Crystal record: Mg2LaZnSb3 (P63/mmc)

Mg2LaZnSb3 was built from Mg2LaZnP3 (P63/mmc; itself a constructed crystal) by replacing P by Sb.

VASP relaxed the cell in HSE06, with PBE PAW potentials (Mg, Zn, Sb_GW, La), a 450 eV cutoff, Gaussian smearing of 0.02 eV, 25% exact exchange screened at 0.2 1/Å, and energies, forces and stresses corrected to twice the k-points along each axis by r2SCAN's change. A copy was also relaxed with r2SCAN (VASP).

Computing times, on virtual CPUs of a shared Intel Xeon server
Method | k-points | One run
HSE06 (VASP) | 4×4×1 | 5.8 min on 8 CPUs
r2SCAN (VASP) | 6×6×1 | 5.3 min on 2 CPUs
v2-sregTM (VASP) | 6×6×1 | 7.6 min on 1 CPU
HSEsol (VASP) | 4×4×1 | 5.1 min on 6 CPUs
One run is the wall time to compute the 14-atom cell from scratch, at fixed geometry with those k-points, plus any analysis of its bands, orbitals and charges, which differs between methods. Semilocal runs correct the energies, forces and stresses of HSE06 (VASP) for a coarse k-mesh, and a single run's time leaves them out.

Spin-orbit coupling is left out of the properties listed below, though the crystal holds Sb. The HSE06 k-mesh is coarse, which can put its gap about 0.05 eV off.

The crystal is hexagonal (P63/mmc). Its primitive cell in extended XYZ format, in Å:
14
Lattice="4.5761 0 0 -2.2881 3.963 0 0 0 23.2864" pbc="T T T"
Mg 0 2.642 14.654
Mg 2.288 1.321 8.633
Mg 2.288 1.321 3.011
Mg 0 2.642 20.276
Sb 0 2.642 17.465
Sb 2.288 1.321 5.822
Sb 0 2.642 1.909
Sb 2.288 1.321 21.377
Sb 2.288 1.321 13.552
Sb 0 2.642 9.734
Zn 0 2.642 5.822
Zn 2.288 1.321 17.465
La 0 0 0
La 0 0 11.643

At 0 K, the machine-learned potential PET-OMAD-S+D3(BJ) finds it unstable, with imaginary vibration at the zone centre (down to 48i cm⁻¹).

Band gap (eV): HSE06 gives 0.77, r2SCAN gives 0.59
Formation energy (eV/atom): HSE06 gives −0.699, r2SCAN gives −0.700
Volume per atom (Å³): HSE06 gives 30.16, r2SCAN gives 30.26
Harmonic-mean electron mass (m_e): HSE06 gives 0.427, r2SCAN gives 0.463

In HSE06 the gap is indirect; the valence edge is mainly Sb p. The machine-learned potential PET-OMAD-S+D3(BJ) disagrees on the formation energy, giving −0.462 eV/atom. Local-orbital PBEsol in the program SIESTA disagrees on the band gap, giving 0.28 eV. PBEsol in the program GPAW has no result, as it didn't converge within the allowed steps. WC in the program GPAW has no result, as it didn't converge within the allowed steps.